Relaxed surfaces of Mg3ZnO4 (Cmmm)

Miller indices refer to the conventional cell with roughly a = 6.0 Å, b = 8.4 Å, c = 3.0 Å. A slab's termination, or an adsorbate's site, needn't be the most stable one. Unless it was free, the lattice is the bulk crystal's, which may come from another functional.

A (010) slab (9 Mg, 12 O and 3 Zn atoms), relaxed in r2SCAN with the first 8 atoms held:
24
Lattice="2.9871 0 0 0 5.9655 0 0 0 24.892" pbc="T T F"
O 0 0 11.424
Mg 1.494 1.491 11.402
O 0 2.983 11.38
Mg 1.494 4.474 11.402
Mg 0 0 13.512
O 1.494 1.463 13.512
Zn 0 2.983 13.512
O 1.494 4.502 13.512
O 0 0 7.139
Mg 1.494 1.491 7.22
O 0 2.983 7.176
Mg 1.494 4.475 7.22
Zn 0 0 9.284
O 1.494 1.521 9.298
Mg 0 2.983 9.286
O 1.494 4.444 9.298
O 0 0 15.592
Mg 1.494 1.489 15.625
Mg 1.494 4.477 15.625
O 0 2.983 15.65
Zn 0 0 17.717
Mg 0 2.983 17.725
O 1.494 1.504 17.752
O 1.494 4.462 17.752

A (201) slab (15 Mg, 20 O and 5 Zn atoms), relaxed in r2SCAN:
40
Lattice="5.9689 0 0 0.0019 5.9689 0 0 0 22.8027" pbc="T T F"
O 4.476 4.474 7.123
Zn 0.007 0.007 7.203
Mg 2.991 0.003 7.207
O 1.505 1.505 7.159
O 4.473 1.505 7.174
Mg 0.004 2.991 7.207
Mg 2.99 2.989 7.198
O 1.507 4.472 7.174
O 0.017 0.017 9.32
O 2.971 0.018 9.295
Mg 1.494 1.494 9.28
Mg 4.48 1.494 9.292
O 0.019 2.971 9.295
O 2.973 2.972 9.266
Mg 1.495 4.48 9.292
Zn 4.481 4.48 9.277
Mg 0 0 11.401
Mg 2.984 0 11.401
O 1.481 1.48 11.383
O 4.492 1.478 11.401
Mg 0.001 2.984 11.401
Zn 2.985 2.984 11.401
O 1.479 4.491 11.401
O 4.49 4.489 11.42
Zn 1.489 1.489 13.526
Mg 4.476 1.489 13.511
O 2.998 2.997 13.536
O 5.952 2.998 13.508
Mg 1.491 4.475 13.511
Mg 4.476 4.475 13.522
O 3 5.951 13.508
O 5.954 5.952 13.483
O 4.464 1.497 15.628
Mg 2.981 2.98 15.604
Mg 5.967 2.978 15.596
O 1.498 4.464 15.628
O 4.465 4.464 15.644
Mg 2.98 5.966 15.596
Zn 5.964 5.962 15.6
O 1.495 1.495 15.679
